Relaxed structures: Cd2SPo

In Cd2SPo, one Po atom in 8 was replaced by Se or Bi. All runs used one cell of 32 atoms, in which the atoms and the lattice relaxed.

Cd2SPo (I-42d), relaxed in PBEsol (VASP):
{"group": "I-42d", "cell": {"a": 6.322, "c": 12.2}, "sites": [["Cd", "8d", 0.2039, 0.75, 0.625], ["Po", "4a", 0, 0, 0], ["S", "4b", 0, 0, 0.5]]}

Se substituting for Po in Cd2SPo (I-42d), 1 in 8, relaxed in r2SCAN (VASP):
{"group": "I-4", "cell": {"a": 8.924, "c": 24.691}, "sites": [["Cd", "8g", 0.0195, 0.2575, 0.4427], ["Cd", "8g", 0.0231, 0.7761, 0.6887], ["Cd", "8g", 0.0233, 0.2742, 0.9373], ["Cd", "8g", 0.0247, 0.7687, 0.1846], ["Po", "2a", 0, 0, 0], ["Po", "2c", 0, 0.5, 0.25], ["Po", "2d", 0, 0.5, 0.75], ["Po", "8g", 0.2468, 0.2475, 0.6238], ["S", "4e", 0, 0, 0.2465], ["S", "4f", 0, 0.5, 0.0006], ["S", "8g", 0.2442, 0.2451, 0.3771], ["Se", "2b", 0, 0, 0.5]]}

Se substituting for Po in Cd2SPo (I-42d), 1 in 8, relaxed in PBEsol (VASP):
{"group": "I-4", "cell": {"a": 8.864, "c": 24.359}, "sites": [["Cd", "8g", 0.0196, 0.2573, 0.4427], ["Cd", "8g", 0.0229, 0.7762, 0.6886], ["Cd", "8g", 0.0237, 0.2744, 0.9374], ["Cd", "8g", 0.0252, 0.769, 0.1847], ["Po", "2a", 0, 0, 0], ["Po", "2c", 0, 0.5, 0.25], ["Po", "2d", 0, 0.5, 0.75], ["Po", "8g", 0.2472, 0.2477, 0.6238], ["S", "4e", 0, 0, 0.2466], ["S", "4f", 0, 0.5, 0.0007], ["S", "8g", 0.2441, 0.245, 0.3771], ["Se", "2b", 0, 0, 0.5]]}

Bi substituting for Po in Cd2SPo (I-42d), 1 in 8, spin-polarized, relaxed in r2SCAN (VASP):
{"group": "I-4", "cell": {"a": 9.031, "c": 24.507}, "sites": [["Bi", "2b", 0, 0, 0.5], ["Cd", "8g", 0.0187, 0.7714, 0.1868], ["Cd", "8g", 0.0203, 0.2709, 0.9358], ["Cd", "8g", 0.0248, 0.7736, 0.6877], ["Cd", "8g", 0.0304, 0.2738, 0.4419], ["Po", "2a", 0, 0, 0], ["Po", "2c", 0, 0.5, 0.25], ["Po", "2d", 0, 0.5, 0.75], ["Po", "8g", 0.242, 0.7536, 0.3764], ["S", "4e", 0, 0, 0.249], ["S", "4f", 0, 0.5, 0.5026], ["S", "8g", 0.2474, 0.7502, 0.1253]]}

Bi substituting for Po in Cd2SPo (I-42d), 1 in 8, spin-polarized, relaxed in PBEsol (VASP):
{"group": "I-4", "cell": {"a": 8.963, "c": 24.254}, "sites": [["Bi", "2b", 0, 0, 0.5], ["Cd", "8g", 0.0196, 0.772, 0.1868], ["Cd", "8g", 0.0202, 0.2711, 0.9361], ["Cd", "8g", 0.0256, 0.7738, 0.6879], ["Cd", "8g", 0.0291, 0.2738, 0.441], ["Po", "2a", 0, 0, 0], ["Po", "2c", 0, 0.5, 0.25], ["Po", "2d", 0, 0.5, 0.75], ["Po", "8g", 0.2431, 0.7544, 0.3759], ["S", "4e", 0, 0, 0.2489], ["S", "4f", 0, 0.5, 0.5021], ["S", "8g", 0.2479, 0.7505, 0.1251]]}
